Relaxed crystal structures

SrSm2S2F4 (I4/mmm), relaxed in r2SCAN+rVV10:
{"group": "I4/mmm", "cell": {"a": 3.912, "c": 19.515}, "sites": [["Sr", "2a", 0, 0, 0], ["Sm", "4e", 0, 0, 0.3444], ["S", "4e", 0, 0, 0.1985], ["F", "8g", 0, 0.5, 0.0753]]}

KSmGeSe4 (P21), relaxed in r2SCAN+rVV10:
{"group": "P2_1", "cell": {"a": 6.784, "b": 6.999, "c": 8.839, "beta": 107.94}, "sites": [["K", "2a", 0.249, 0, 0.4393], ["Sm", "2a", 0.2693, 0.0051, 0.9466], ["Ge", "2a", 0.2804, 0.472, 0.1801], ["Se", "2a", 0.0696, 0.4095, 0.9189], ["Se", "2a", 0.08, 0.4677, 0.3505], ["Se", "2a", 0.4651, 0.7302, 0.7702], ["Se", "2a", 0.4897, 0.7469, 0.2144]]}

BaSm2S4 (Pnma), relaxed in r2SCAN+rVV10:
{"group": "Pnma", "cell": {"a": 12.246, "b": 4.12, "c": 14.716}, "sites": [["Ba", "4c", 0.2463, 0.25, 0.1596], ["Sm", "4c", 0.0766, 0.25, 0.3932], ["Sm", "4c", 0.0757, 0.25, 0.8961], ["S", "4c", 0.0778, 0.25, 0.5803], ["S", "4c", 0.2886, 0.25, 0.8278], ["S", "4c", 0.369, 0.25, 0.5211], ["S", "4c", 0.4835, 0.25, 0.2822]]}

RbSmGeSe4 (P212121), relaxed in r2SCAN+rVV10:
{"group": "P2_12_12_1", "cell": {"a": 6.738, "b": 7.019, "c": 17.62}, "sites": [["Rb", "4a", 0.0159, 0.0067, 0.4695], ["Sm", "4a", 0.2075, 0.0185, 0.7251], ["Ge", "4a", 0.2107, 0.5159, 0.3379], ["Se", "4a", 0.0547, 0.2411, 0.8601], ["Se", "4a", 0.061, 0.0159, 0.0812], ["Se", "4a", 0.096, 0.7606, 0.8535], ["Se", "4a", 0.1029, 0.5781, 0.2135]]}
